Relaxed structures from a DFT study of an adlayer of atomic C on Ir(211)

They can include metastable forms and reference structures, such as a clean host or a free molecule. Learned potentials proposed many of the starting structures, and made any amorphous part.

A slab (C7Ir72), relaxed in rev-vdW-DF2 with the first 36 atoms held:
79
Lattice="10.5678 0 0 -2.1136 10.3543 0 0 0 25" pbc="T T F"
Ir 9.511 0.863 6
Ir 7.397 2.589 6
Ir 5.284 4.314 6
Ir 3.17 6.04 6
Ir 1.057 7.766 6
Ir -1.057 9.492 6
Ir 3.523 0 6.788
Ir 1.409 1.726 6.788
Ir -0.705 3.451 6.788
Ir 7.75 5.177 6.788
Ir 5.636 6.903 6.788
Ir 3.523 8.629 6.788
Ir 5.988 0.863 7.575
Ir 3.875 2.589 7.575
Ir 1.761 4.314 7.575
Ir -0.352 6.04 7.575
Ir 8.102 7.766 7.575
Ir 5.988 9.492 7.575
Ir 0 0 8.363
Ir 8.454 1.726 8.363
Ir 6.341 3.451 8.363
Ir 4.227 5.177 8.363
Ir 2.114 6.903 8.363
Ir 0 8.629 8.363
Ir 2.466 0.863 9.151
Ir 0.352 2.589 9.151
Ir 8.806 4.314 9.151
Ir 6.693 6.04 9.151
Ir 4.579 7.766 9.151
Ir 2.466 9.492 9.151
Ir 7.045 0 9.938
Ir 4.932 1.726 9.938
Ir 2.818 3.451 9.938
Ir 0.705 5.177 9.938
Ir -1.409 6.903 9.938
Ir 7.045 8.629 9.938
Ir 9.497 0.848 10.719
Ir 7.398 2.572 10.708
Ir 5.261 4.303 10.698
Ir 3.16 6.027 10.71
Ir 1.048 7.75 10.718
Ir -1.072 9.476 10.69
Ir 1.393 1.707 11.491
Ir 9.851 3.43 11.523
Ir 7.738 5.16 11.452
Ir 5.602 6.891 11.49
Ir 3.521 8.617 11.488
Ir 1.4 10.334 11.474
Ir 5.978 0.842 12.24
Ir 3.856 2.561 12.235
Ir -0.32 6.04 12.241
Ir 8.079 7.741 12.225
Ir 5.978 9.512 12.226
Ir 1.761 4.323 12.252
Ir 6.382 3.494 12.996
Ir 2.101 6.867 13.131
Ir 0.004 8.631 13.125
Ir -0.002 0.034 13.166
Ir 4.273 5.172 13.221
Ir 8.448 1.774 13.313
Ir 6.701 6.05 13.773
Ir 2.442 9.473 13.84
Ir 2.519 0.871 13.862
Ir 0.361 2.523 13.869
Ir 8.766 4.344 13.867
Ir 4.492 7.697 13.863
C -1.488 9.02 14.506
Ir 2.89 3.419 14.611
Ir 9.121 6.965 14.591
Ir 7.04 8.601 14.571
Ir 4.888 10.309 14.631
Ir 0.708 5.17 14.655
C 4.768 4.05 14.759
C 4.167 0.705 14.882
C 7.287 1.864 14.877
Ir 5.388 2.219 15.086
C 1.136 3.405 15.411
C 9.478 5.27 15.425
C 5.285 8.555 15.418

A slab (C7Ir72), relaxed in rev-vdW-DF2 with the first 36 atoms held:
79
Lattice="10.5678 0 0 -2.1136 10.3543 0 0 0 25" pbc="T T F"
Ir 9.511 0.863 6
Ir 7.397 2.589 6
Ir 5.284 4.314 6
Ir 3.17 6.04 6
Ir 1.057 7.766 6
Ir -1.057 9.492 6
Ir 3.523 0 6.788
Ir 1.409 1.726 6.788
Ir -0.705 3.451 6.788
Ir 7.75 5.177 6.788
Ir 5.636 6.903 6.788
Ir 3.523 8.629 6.788
Ir 5.988 0.863 7.575
Ir 3.875 2.589 7.575
Ir 1.761 4.314 7.575
Ir -0.352 6.04 7.575
Ir 8.102 7.766 7.575
Ir 5.988 9.492 7.575
Ir 0 0 8.363
Ir 8.454 1.726 8.363
Ir 6.341 3.451 8.363
Ir 4.227 5.177 8.363
Ir 2.114 6.903 8.363
Ir 0 8.629 8.363
Ir 2.466 0.863 9.151
Ir 0.352 2.589 9.151
Ir 8.806 4.314 9.151
Ir 6.693 6.04 9.151
Ir 4.579 7.766 9.151
Ir 2.466 9.492 9.151
Ir 7.045 0 9.938
Ir 4.932 1.726 9.938
Ir 2.818 3.451 9.938
Ir 0.705 5.177 9.938
Ir -1.409 6.903 9.938
Ir 7.045 8.629 9.938
Ir 9.508 0.859 10.684
Ir 7.374 2.567 10.716
Ir 5.279 4.308 10.694
Ir 3.159 6.026 10.725
Ir 1.049 7.755 10.688
Ir -1.069 9.48 10.715
Ir 1.386 1.718 11.491
Ir 9.861 3.434 11.477
Ir 7.733 5.17 11.467
Ir 5.628 6.889 11.504
Ir 3.504 8.613 11.473
Ir 1.392 10.337 11.475
Ir 3.851 2.581 12.232
Ir 1.766 4.312 12.22
Ir -0.366 6.016 12.229
Ir 8.093 7.788 12.228
Ir 5.99 9.476 12.215
Ir 6 0.847 12.261
Ir 8.49 1.809 13.131
Ir 6.404 3.483 13.145
Ir -0.004 8.63 13.125
Ir 0.032 0.007 13.202
Ir 4.257 5.187 13.184
Ir 2.128 6.93 13.168
Ir 8.812 4.323 13.781
Ir 4.497 7.722 13.831
Ir 2.442 0.809 13.893
Ir 0.366 2.575 13.914
Ir 6.716 6.023 13.894
Ir 2.496 9.511 13.932
C 9.067 0.396 14.4
C 4.857 3.689 14.458
C 0.644 7.254 14.506
Ir 2.818 3.461 14.611
Ir 0.679 5.2 14.596
Ir -1.378 6.901 14.598
Ir 7.062 0.111 14.691
Ir 4.97 1.717 14.689
Ir 7.001 8.615 14.719
C 3.708 0.303 15.249
C 5.092 8.687 15.376
C 1.085 3.513 15.483
C 7.477 6.837 15.482

A slab (C7Ir72), relaxed in rev-vdW-DF2 with the first 36 atoms held:
79
Lattice="10.5678 0 0 -2.1136 10.3543 0 0 0 25" pbc="T T F"
Ir 9.511 0.863 6
Ir 7.397 2.589 6
Ir 5.284 4.314 6
Ir 3.17 6.04 6
Ir 1.057 7.766 6
Ir -1.057 9.492 6
Ir 3.523 0 6.788
Ir 1.409 1.726 6.788
Ir -0.705 3.451 6.788
Ir 7.75 5.177 6.788
Ir 5.636 6.903 6.788
Ir 3.523 8.629 6.788
Ir 5.988 0.863 7.575
Ir 3.875 2.589 7.575
Ir 1.761 4.314 7.575
Ir -0.352 6.04 7.575
Ir 8.102 7.766 7.575
Ir 5.988 9.492 7.575
Ir 0 0 8.363
Ir 8.454 1.726 8.363
Ir 6.341 3.451 8.363
Ir 4.227 5.177 8.363
Ir 2.114 6.903 8.363
Ir 0 8.629 8.363
Ir 2.466 0.863 9.151
Ir 0.352 2.589 9.151
Ir 8.806 4.314 9.151
Ir 6.693 6.04 9.151
Ir 4.579 7.766 9.151
Ir 2.466 9.492 9.151
Ir 7.045 0 9.938
Ir 4.932 1.726 9.938
Ir 2.818 3.451 9.938
Ir 0.705 5.177 9.938
Ir -1.409 6.903 9.938
Ir 7.045 8.629 9.938
Ir 9.506 0.857 10.684
Ir 7.373 2.559 10.704
Ir 5.278 4.309 10.684
Ir 3.156 6.025 10.717
Ir 1.043 7.749 10.686
Ir -1.069 9.475 10.717
Ir 1.39 1.71 11.503
Ir 9.855 3.431 11.47
Ir 7.731 5.165 11.47
Ir 5.624 6.881 11.503
Ir 3.506 8.614 11.472
Ir 1.397 10.336 11.472
Ir 3.855 2.589 12.217
Ir 1.775 4.305 12.23
Ir -0.369 6.021 12.233
Ir 8.09 7.778 12.23
Ir 5.992 9.472 12.217
Ir 5.981 0.855 12.276
Ir 8.475 1.8 13.135
Ir 6.409 3.488 13.135
Ir 4.222 5.173 13.204
Ir 2.12 6.917 13.158
Ir 0.012 8.639 13.158
Ir 8.45 10.349 13.204
Ir 2.423 0.765 13.831
Ir 8.811 4.321 13.783
Ir 4.491 7.704 13.831
Ir 2.493 9.525 13.789
Ir 0.328 2.606 13.903
Ir 6.714 6.021 13.903
C 9.023 0.368 14.402
C 4.897 3.738 14.403
C 0.654 7.273 14.533
Ir 0.692 5.21 14.601
Ir -1.376 6.899 14.601
Ir 7.024 0.081 14.699
Ir 5.013 1.722 14.699
Ir 2.809 3.377 14.728
Ir 6.973 8.606 14.728
C 3.235 1.502 15.387
C 5.051 8.648 15.387
C 0.976 3.524 15.489
C 7.484 6.839 15.489

A slab (C7Ir72), relaxed in rev-vdW-DF2 with the first 36 atoms held:
79
Lattice="10.5678 0 0 -2.1136 10.3543 0 0 0 25" pbc="T T F"
Ir 9.511 0.863 6
Ir 7.397 2.589 6
Ir 5.284 4.314 6
Ir 3.17 6.04 6
Ir 1.057 7.766 6
Ir -1.057 9.492 6
Ir 3.523 0 6.788
Ir 1.409 1.726 6.788
Ir -0.705 3.451 6.788
Ir 7.75 5.177 6.788
Ir 5.636 6.903 6.788
Ir 3.523 8.629 6.788
Ir 5.988 0.863 7.575
Ir 3.875 2.589 7.575
Ir 1.761 4.314 7.575
Ir -0.352 6.04 7.575
Ir 8.102 7.766 7.575
Ir 5.988 9.492 7.575
Ir 0 0 8.363
Ir 8.454 1.726 8.363
Ir 6.341 3.451 8.363
Ir 4.227 5.177 8.363
Ir 2.114 6.903 8.363
Ir 0 8.629 8.363
Ir 2.466 0.863 9.151
Ir 0.352 2.589 9.151
Ir 8.806 4.314 9.151
Ir 6.693 6.04 9.151
Ir 4.579 7.766 9.151
Ir 2.466 9.492 9.151
Ir 7.045 0 9.938
Ir 4.932 1.726 9.938
Ir 2.818 3.451 9.938
Ir 0.705 5.177 9.938
Ir -1.409 6.903 9.938
Ir 7.045 8.629 9.938
Ir 9.507 0.858 10.686
Ir 7.379 2.571 10.716
Ir 5.274 4.306 10.691
Ir 3.158 6.025 10.723
Ir 1.05 7.755 10.691
Ir -1.071 9.47 10.716
Ir 1.392 1.712 11.483
Ir 9.853 3.433 11.483
Ir 7.727 5.162 11.476
Ir 5.629 6.886 11.493
Ir 3.507 8.618 11.493
Ir 1.398 10.33 11.476
Ir 6.005 0.861 12.232
Ir 3.854 2.568 12.232
Ir 1.762 4.316 12.215
Ir -0.368 6.015 12.233
Ir 8.097 7.782 12.232
Ir 5.983 9.485 12.229
Ir 0.045 0.013 13.181
Ir 8.458 1.773 13.181
Ir 6.382 3.485 13.17
Ir 4.245 5.194 13.175
Ir 2.126 6.924 13.175
Ir 0.024 8.676 13.17
Ir 2.466 0.864 13.785
Ir 8.808 4.315 13.785
Ir 4.525 7.699 13.841
Ir 0.342 2.577 13.921
Ir 6.72 6.024 13.904
Ir 2.444 9.515 13.904
C 9.116 0.379 14.414
C 4.858 3.814 14.514
C 0.651 7.248 14.515
Ir 4.916 1.774 14.593
Ir 2.828 3.436 14.602
Ir 0.687 5.184 14.602
Ir -1.359 6.898 14.593
Ir 7.035 0.015 14.723
Ir 7.062 8.622 14.723
C 5.204 8.531 15.394
C 5.167 0.087 15.487
C 1.095 3.498 15.481
C 7.506 6.807 15.486

A slab (C10Ir72), relaxed in rev-vdW-DF2 with the first 36 atoms held:
82
Lattice="10.5678 0 0 -2.1136 10.3543 0 0 0 25" pbc="T T F"
Ir 9.511 0.863 6
Ir 7.397 2.589 6
Ir 5.284 4.314 6
Ir 3.17 6.04 6
Ir 1.057 7.766 6
Ir -1.057 9.492 6
Ir 3.523 0 6.788
Ir 1.409 1.726 6.788
Ir -0.705 3.451 6.788
Ir 7.75 5.177 6.788
Ir 5.636 6.903 6.788
Ir 3.523 8.629 6.788
Ir 5.988 0.863 7.575
Ir 3.875 2.589 7.575
Ir 1.761 4.314 7.575
Ir -0.352 6.04 7.575
Ir 8.102 7.766 7.575
Ir 5.988 9.492 7.575
Ir 0 0 8.363
Ir 8.454 1.726 8.363
Ir 6.341 3.451 8.363
Ir 4.227 5.177 8.363
Ir 2.114 6.903 8.363
Ir 0 8.629 8.363
Ir 2.466 0.863 9.151
Ir 0.352 2.589 9.151
Ir 8.806 4.314 9.151
Ir 6.693 6.04 9.151
Ir 4.579 7.766 9.151
Ir 2.466 9.492 9.151
Ir 7.045 0 9.938
Ir 4.932 1.726 9.938
Ir 2.818 3.451 9.938
Ir 0.705 5.177 9.938
Ir -1.409 6.903 9.938
Ir 7.045 8.629 9.938
Ir 9.507 0.87 10.707
Ir 7.408 2.587 10.701
Ir 5.282 4.309 10.684
Ir 3.171 6.038 10.662
Ir 1.056 7.754 10.705
Ir -1.053 9.509 10.713
Ir 1.416 1.729 11.498
Ir -0.706 3.458 11.461
Ir 7.746 5.175 11.493
Ir 5.629 6.881 11.507
Ir 3.503 8.61 11.506
Ir 1.397 10.35 11.487
Ir 3.84 2.546 12.24
Ir 1.768 4.314 12.242
Ir -0.382 6.027 12.242
Ir 8.092 7.774 12.249
Ir 5.939 9.454 12.228
Ir 5.939 0.85 12.273
Ir 4.194 5.139 13.021
Ir 2.112 6.878 12.951
Ir -0.018 8.603 12.993
Ir 6.241 3.372 13.081
Ir 0.139 0.086 13.245
Ir 8.432 1.981 13.19
C 8.8 0.128 13.855
Ir 0.446 2.853 13.923
Ir 6.723 5.927 13.923
Ir 2.476 9.419 13.897
C 9.182 3.424 14.266
Ir 4.199 7.42 14.455
Ir 4.798 1.685 14.594
C 5.556 4.463 14.554
Ir 6.928 0.111 14.678
C 0.962 1.142 14.674
Ir 9.277 5.321 14.673
Ir 6.89 8.565 14.686
C 0.765 9.224 14.805
Ir 1.514 5.177 14.874
C 8.07 6.997 14.942
C 3.294 5.949 15.293
Ir -0.75 7.956 15.412
Ir 3.904 4.067 15.517
C 5.1 8.778 15.499
C 0.22 6.333 15.553
Ir 2.392 0.556 15.691
C 3.444 2.18 15.843

A slab (C10Ir72), relaxed in rev-vdW-DF2 with the first 36 atoms held:
82
Lattice="10.5678 0 0 -2.1136 10.3543 0 0 0 25" pbc="T T F"
Ir 9.511 0.863 6
Ir 7.397 2.589 6
Ir 5.284 4.314 6
Ir 3.17 6.04 6
Ir 1.057 7.766 6
Ir -1.057 9.492 6
Ir 3.523 0 6.788
Ir 1.409 1.726 6.788
Ir -0.705 3.451 6.788
Ir 7.75 5.177 6.788
Ir 5.636 6.903 6.788
Ir 3.523 8.629 6.788
Ir 5.988 0.863 7.575
Ir 3.875 2.589 7.575
Ir 1.761 4.314 7.575
Ir -0.352 6.04 7.575
Ir 8.102 7.766 7.575
Ir 5.988 9.492 7.575
Ir 0 0 8.363
Ir 8.454 1.726 8.363
Ir 6.341 3.451 8.363
Ir 4.227 5.177 8.363
Ir 2.114 6.903 8.363
Ir 0 8.629 8.363
Ir 2.466 0.863 9.151
Ir 0.352 2.589 9.151
Ir 8.806 4.314 9.151
Ir 6.693 6.04 9.151
Ir 4.579 7.766 9.151
Ir 2.466 9.492 9.151
Ir 7.045 0 9.938
Ir 4.932 1.726 9.938
Ir 2.818 3.451 9.938
Ir 0.705 5.177 9.938
Ir -1.409 6.903 9.938
Ir 7.045 8.629 9.938
Ir 9.512 0.872 10.695
Ir 7.405 2.582 10.685
Ir 5.28 4.309 10.665
Ir 3.172 6.038 10.668
Ir 1.05 7.754 10.7
Ir -1.062 9.509 10.712
Ir 3.508 0.007 11.491
Ir 1.413 1.733 11.508
Ir 9.854 3.45 11.463
Ir 7.74 5.169 11.479
Ir 5.635 6.871 11.512
Ir 3.524 8.61 11.51
Ir 3.846 2.578 12.238
Ir 1.752 4.319 12.245
Ir 8.086 7.754 12.231
Ir 5.966 9.462 12.234
Ir 5.953 0.861 12.286
Ir -0.396 6.028 12.251
Ir 6.265 3.449 13.039
Ir 4.184 5.153 13.037
Ir 2.086 6.912 12.951
Ir -0.046 8.577 13.007
Ir 0.076 0.075 13.246
Ir 8.389 1.968 13.189
C 8.761 0.122 13.897
Ir 6.785 5.926 13.938
Ir 2.444 9.424 13.898
Ir 0.319 2.976 13.976
Ir 2.546 0.919 14.156
C 9.023 3.48 14.224
Ir 4.326 7.541 14.243
Ir 5.051 1.735 14.623
C 5.695 4.454 14.636
C 0.706 1.29 14.691
Ir 9.299 5.302 14.742
Ir 6.973 8.517 14.707
Ir 4.842 10.333 14.71
C 0.68 9.312 14.798
Ir 1.573 5.19 14.868
C 3.409 5.952 14.971
C 8.158 6.973 15.039
C 3.351 2.252 15.384
Ir 3.982 4.082 15.5
Ir -0.644 7.889 15.455
C 0.338 6.312 15.645
C 5.215 8.644 15.571

A slab (C10Ir72), relaxed in rev-vdW-DF2 with the first 36 atoms held:
82
Lattice="10.5678 0 0 -2.1136 10.3543 0 0 0 25" pbc="T T F"
Ir 9.511 0.863 6
Ir 7.397 2.589 6
Ir 5.284 4.314 6
Ir 3.17 6.04 6
Ir 1.057 7.766 6
Ir -1.057 9.492 6
Ir 3.523 0 6.788
Ir 1.409 1.726 6.788
Ir -0.705 3.451 6.788
Ir 7.75 5.177 6.788
Ir 5.636 6.903 6.788
Ir 3.523 8.629 6.788
Ir 5.988 0.863 7.575
Ir 3.875 2.589 7.575
Ir 1.761 4.314 7.575
Ir -0.352 6.04 7.575
Ir 8.102 7.766 7.575
Ir 5.988 9.492 7.575
Ir 0 0 8.363
Ir 8.454 1.726 8.363
Ir 6.341 3.451 8.363
Ir 4.227 5.177 8.363
Ir 2.114 6.903 8.363
Ir 0 8.629 8.363
Ir 2.466 0.863 9.151
Ir 0.352 2.589 9.151
Ir 8.806 4.314 9.151
Ir 6.693 6.04 9.151
Ir 4.579 7.766 9.151
Ir 2.466 9.492 9.151
Ir 7.045 0 9.938
Ir 4.932 1.726 9.938
Ir 2.818 3.451 9.938
Ir 0.705 5.177 9.938
Ir -1.409 6.903 9.938
Ir 7.045 8.629 9.938
Ir 9.501 0.878 10.689
Ir 7.411 2.583 10.712
Ir 5.282 4.317 10.681
Ir 3.155 6.035 10.677
Ir 1.058 7.754 10.705
Ir -1.055 9.496 10.693
Ir 1.456 1.718 11.522
Ir -0.694 3.465 11.478
Ir 7.739 5.169 11.49
Ir 5.632 6.891 11.502
Ir 3.515 8.609 11.509
Ir 1.415 10.341 11.468
Ir 3.878 2.586 12.22
Ir -0.392 6.034 12.242
Ir 8.09 7.754 12.233
Ir 5.944 9.493 12.242
Ir 5.935 0.862 12.291
Ir 1.746 4.326 12.251
Ir 4.19 5.154 13.023
Ir 2.101 6.889 12.97
Ir -0.024 8.608 12.977
Ir 6.25 3.4 13.103
Ir 8.462 2.032 13.229
Ir -2.1 10.351 13.23
C 1.229 1.556 13.486
C 8.739 0.186 13.936
Ir 6.7 5.973 13.92
Ir 2.433 9.457 13.898
Ir 0.366 3.155 14.267
C 9.077 3.583 14.251
Ir 4.187 7.476 14.427
Ir 4.692 1.707 14.566
C 5.543 4.497 14.561
Ir 6.869 0.218 14.727
Ir 9.237 5.468 14.696
Ir 6.792 8.598 14.705
C 0.673 9.365 14.761
Ir 2.091 0.86 15.05
Ir 1.499 5.369 15.027
C 7.977 7.068 15.008
C 3.316 6.032 15.346
Ir -0.841 8.121 15.398
Ir 3.88 4.139 15.527
C 4.983 8.87 15.505
C 0.181 6.548 15.578
C 3.193 2.314 15.652

A slab (C10Ir72), relaxed in rev-vdW-DF2 with the first 36 atoms held:
82
Lattice="10.5678 0 0 -2.1136 10.3543 0 0 0 25" pbc="T T F"
Ir 9.511 0.863 6
Ir 7.397 2.589 6
Ir 5.284 4.314 6
Ir 3.17 6.04 6
Ir 1.057 7.766 6
Ir -1.057 9.492 6
Ir 3.523 0 6.788
Ir 1.409 1.726 6.788
Ir -0.705 3.451 6.788
Ir 7.75 5.177 6.788
Ir 5.636 6.903 6.788
Ir 3.523 8.629 6.788
Ir 5.988 0.863 7.575
Ir 3.875 2.589 7.575
Ir 1.761 4.314 7.575
Ir -0.352 6.04 7.575
Ir 8.102 7.766 7.575
Ir 5.988 9.492 7.575
Ir 0 0 8.363
Ir 8.454 1.726 8.363
Ir 6.341 3.451 8.363
Ir 4.227 5.177 8.363
Ir 2.114 6.903 8.363
Ir 0 8.629 8.363
Ir 2.466 0.863 9.151
Ir 0.352 2.589 9.151
Ir 8.806 4.314 9.151
Ir 6.693 6.04 9.151
Ir 4.579 7.766 9.151
Ir 2.466 9.492 9.151
Ir 7.045 0 9.938
Ir 4.932 1.726 9.938
Ir 2.818 3.451 9.938
Ir 0.705 5.177 9.938
Ir -1.409 6.903 9.938
Ir 7.045 8.629 9.938
Ir 5.269 4.319 10.645
Ir 9.52 0.862 10.698
Ir 7.394 2.583 10.691
Ir 3.15 6.043 10.697
Ir 1.052 7.766 10.693
Ir -1.06 9.493 10.698
Ir 1.397 1.728 11.498
Ir 9.85 3.434 11.535
Ir 7.752 5.189 11.484
Ir 5.623 6.9 11.471
Ir 3.517 8.595 11.506
Ir 1.417 10.344 11.53
Ir 5.975 0.859 12.233
Ir 3.888 2.632 12.237
Ir 1.752 4.324 12.25
Ir -0.334 6.021 12.249
Ir 8.079 7.704 12.266
Ir 5.921 9.433 12.267
Ir 6.319 3.479 13.023
Ir 4.23 5.147 12.951
Ir 2.102 6.888 13.125
Ir 0.082 8.661 13.117
Ir 8.41 1.78 13.227
Ir -2.087 10.328 13.201
Ir 6.561 6.053 13.761
Ir 2.617 9.38 13.914
C 6.638 10.344 13.936
Ir 2.818 0.899 13.962
Ir 0.354 2.811 13.993
C 8.829 8.474 14.012
Ir 8.659 4.418 14.217
C 1.002 1.061 14.507
C 7.415 2.948 14.638
Ir 2.999 3.554 14.697
Ir -0.296 6.726 14.786
Ir 4.308 6.965 14.82
Ir 5.954 1.595 14.915
C 4.089 2.016 15.023
Ir 5.318 9.423 15.005
C 3.537 5.347 15.345
C 1.009 3.906 15.379
C 8.629 5.924 15.383
C 3.554 10.076 15.427
Ir 7.792 7.638 15.516
Ir 1.641 5.595 15.733
C 5.881 7.697 15.679

A slab (C12Ir72), relaxed in rev-vdW-DF2 with the first 36 atoms held:
84
Lattice="10.5678 0 0 -2.1136 10.3543 0 0 0 25" pbc="T T F"
Ir 9.511 0.863 6
Ir 7.397 2.589 6
Ir 5.284 4.314 6
Ir 3.17 6.04 6
Ir 1.057 7.766 6
Ir -1.057 9.492 6
Ir 3.523 0 6.788
Ir 1.409 1.726 6.788
Ir -0.705 3.451 6.788
Ir 7.75 5.177 6.788
Ir 5.636 6.903 6.788
Ir 3.523 8.629 6.788
Ir 5.988 0.863 7.575
Ir 3.875 2.589 7.575
Ir 1.761 4.314 7.575
Ir -0.352 6.04 7.575
Ir 8.102 7.766 7.575
Ir 5.988 9.492 7.575
Ir 0 0 8.363
Ir 8.454 1.726 8.363
Ir 6.341 3.451 8.363
Ir 4.227 5.177 8.363
Ir 2.114 6.903 8.363
Ir 0 8.629 8.363
Ir 2.466 0.863 9.151
Ir 0.352 2.589 9.151
Ir 8.806 4.314 9.151
Ir 6.693 6.04 9.151
Ir 4.579 7.766 9.151
Ir 2.466 9.492 9.151
Ir 7.045 0 9.938
Ir 4.932 1.726 9.938
Ir 2.818 3.451 9.938
Ir 0.705 5.177 9.938
Ir -1.409 6.903 9.938
Ir 7.045 8.629 9.938
Ir 9.516 0.875 10.668
Ir 7.398 2.587 10.665
Ir 5.292 4.325 10.667
Ir 3.175 6.046 10.664
Ir 1.06 7.772 10.661
Ir -1.044 9.507 10.669
Ir 3.505 8.604 11.448
Ir 3.517 0.019 11.494
Ir 1.425 1.742 11.528
Ir -0.692 3.459 11.501
Ir 7.755 5.171 11.494
Ir 5.646 6.888 11.486
Ir 1.766 4.312 12.244
Ir -0.363 6.043 12.21
Ir 8.098 7.764 12.214
Ir 5.992 9.471 12.211
Ir 6.012 0.811 12.289
Ir 3.895 2.587 12.264
Ir 8.452 1.774 13.137
Ir 6.354 3.488 13.108
Ir 4.208 5.163 13.125
Ir 2.078 6.905 13.083
Ir -0.037 8.598 13.126
Ir 8.453 10.34 13.08
C 4.412 9.898 13.937
Ir 0.382 2.624 14.049
Ir 2.454 0.916 14.069
Ir 4.591 7.834 14.127
Ir 6.682 6.088 14.24
Ir 2.426 9.506 14.179
Ir 8.772 4.34 14.291
C 9.744 1.116 14.608
C 5.47 4.524 14.599
C 3.337 6.331 14.564
C 1.223 7.967 14.634
C -0.889 9.762 14.616
C 7.549 2.812 14.676
Ir 6.251 1.309 14.947
C 0.159 4.335 14.933
Ir -0.017 6.398 14.909
Ir 8.407 8.191 14.915
Ir 6.31 9.963 14.869
C 4.199 0.987 14.997
Ir 4.17 3.013 15.036
Ir 2.123 4.753 15.005
C 8.572 6.199 14.997
C 6.391 7.975 15.001
C 3.091 3.828 16.306

A slab (C12Ir72), relaxed in rev-vdW-DF2 with the first 36 atoms held:
84
Lattice="10.5678 0 0 -2.1136 10.3543 0 0 0 25" pbc="T T F"
Ir 9.511 0.863 6
Ir 7.397 2.589 6
Ir 5.284 4.314 6
Ir 3.17 6.04 6
Ir 1.057 7.766 6
Ir -1.057 9.492 6
Ir 3.523 0 6.788
Ir 1.409 1.726 6.788
Ir -0.705 3.451 6.788
Ir 7.75 5.177 6.788
Ir 5.636 6.903 6.788
Ir 3.523 8.629 6.788
Ir 5.988 0.863 7.575
Ir 3.875 2.589 7.575
Ir 1.761 4.314 7.575
Ir -0.352 6.04 7.575
Ir 8.102 7.766 7.575
Ir 5.988 9.492 7.575
Ir 0 0 8.363
Ir 8.454 1.726 8.363
Ir 6.341 3.451 8.363
Ir 4.227 5.177 8.363
Ir 2.114 6.903 8.363
Ir 0 8.629 8.363
Ir 2.466 0.863 9.151
Ir 0.352 2.589 9.151
Ir 8.806 4.314 9.151
Ir 6.693 6.04 9.151
Ir 4.579 7.766 9.151
Ir 2.466 9.492 9.151
Ir 7.045 0 9.938
Ir 4.932 1.726 9.938
Ir 2.818 3.451 9.938
Ir 0.705 5.177 9.938
Ir -1.409 6.903 9.938
Ir 7.045 8.629 9.938
Ir 9.52 0.874 10.67
Ir 7.406 2.6 10.67
Ir 5.293 4.325 10.67
Ir 3.179 6.051 10.67
Ir 1.066 7.777 10.67
Ir -1.048 9.503 10.671
Ir 3.525 0.003 11.502
Ir 1.412 1.729 11.502
Ir -0.702 3.455 11.502
Ir 7.752 5.181 11.502
Ir 5.639 6.906 11.502
Ir 3.525 8.632 11.502
Ir 5.99 0.865 12.209
Ir 3.877 2.591 12.209
Ir 1.763 4.317 12.209
Ir -0.351 6.042 12.209
Ir 8.104 7.768 12.209
Ir 5.99 9.494 12.209
Ir 8.444 1.714 13.115
Ir 6.33 3.439 13.114
Ir 4.216 5.165 13.114
Ir 2.104 6.891 13.114
Ir -0.01 8.616 13.115
Ir 8.444 10.342 13.115
Ir 2.459 0.855 14.205
Ir 0.345 2.581 14.204
Ir 8.799 4.307 14.205
Ir 6.685 6.031 14.2
Ir 4.573 7.757 14.206
Ir 2.459 9.483 14.204
C 9.679 1.068 14.628
C 7.564 2.794 14.628
C 5.451 4.519 14.628
C 3.338 6.245 14.628
C 1.224 7.971 14.628
C -0.89 9.696 14.628
Ir 6.299 1.244 14.899
Ir 4.186 2.969 14.899
Ir 2.072 4.695 14.899
Ir -0.041 6.421 14.899
Ir 8.412 8.145 14.899
Ir 6.3 9.873 14.899
C 4.323 0.98 14.991
C 2.21 2.706 14.991
C 0.096 4.432 14.991
C 8.55 6.157 14.99
C 6.436 7.883 14.99
C 4.323 9.609 14.991

A slab (C12Ir72), relaxed in rev-vdW-DF2 with the first 36 atoms held:
84
Lattice="10.5678 0 0 -2.1136 10.3543 0 0 0 25" pbc="T T F"
Ir 9.511 0.863 6
Ir 7.397 2.589 6
Ir 5.284 4.314 6
Ir 3.17 6.04 6
Ir 1.057 7.766 6
Ir -1.057 9.492 6
Ir 3.523 0 6.788
Ir 1.409 1.726 6.788
Ir -0.705 3.451 6.788
Ir 7.75 5.177 6.788
Ir 5.636 6.903 6.788
Ir 3.523 8.629 6.788
Ir 5.988 0.863 7.575
Ir 3.875 2.589 7.575
Ir 1.761 4.314 7.575
Ir -0.352 6.04 7.575
Ir 8.102 7.766 7.575
Ir 5.988 9.492 7.575
Ir 0 0 8.363
Ir 8.454 1.726 8.363
Ir 6.341 3.451 8.363
Ir 4.227 5.177 8.363
Ir 2.114 6.903 8.363
Ir 0 8.629 8.363
Ir 2.466 0.863 9.151
Ir 0.352 2.589 9.151
Ir 8.806 4.314 9.151
Ir 6.693 6.04 9.151
Ir 4.579 7.766 9.151
Ir 2.466 9.492 9.151
Ir 7.045 0 9.938
Ir 4.932 1.726 9.938
Ir 2.818 3.451 9.938
Ir 0.705 5.177 9.938
Ir -1.409 6.903 9.938
Ir 7.045 8.629 9.938
Ir 9.515 0.87 10.672
Ir 7.397 2.586 10.674
Ir 5.288 4.322 10.673
Ir 3.176 6.046 10.673
Ir 1.054 7.765 10.674
Ir -1.051 9.496 10.672
Ir 3.509 0.01 11.479
Ir 1.411 1.728 11.499
Ir -0.692 3.44 11.479
Ir 7.731 5.153 11.453
Ir 5.635 6.902 11.473
Ir 3.502 8.605 11.453
Ir 5.987 0.836 12.25
Ir 3.879 2.593 12.224
Ir 1.765 4.319 12.224
Ir -0.379 6.034 12.251
Ir 8.112 7.763 12.273
Ir 5.984 9.501 12.274
Ir 0.056 0.068 13.128
Ir 6.335 3.466 13.107
Ir 4.222 5.171 13.147
Ir 2.129 6.9 13.107
Ir 8.516 1.787 13.16
Ir 0.047 8.7 13.16
C 8.719 6.414 13.859
C 4.542 9.824 13.86
Ir 8.837 4.361 14.183
Ir 6.705 6.075 14.19
Ir 4.611 7.784 14.19
Ir 2.506 9.531 14.182
Ir 2.484 0.886 14.307
Ir 0.372 2.61 14.308
C 7.582 2.858 14.641
C 5.488 4.529 14.639
C 3.34 6.283 14.639
C 1.284 8.001 14.64
C 9.699 1.069 14.681
C -0.892 9.717 14.68
Ir 6.358 1.281 14.917
Ir 4.22 2.978 14.94
Ir 2.074 4.73 14.941
Ir -0.017 6.485 14.917
C 2.247 2.751 15.029
Ir 8.431 8.167 14.955
Ir 6.316 9.894 14.957
C 4.403 0.959 15.061
C 0.059 4.506 15.062
C 6.437 7.883 15.109
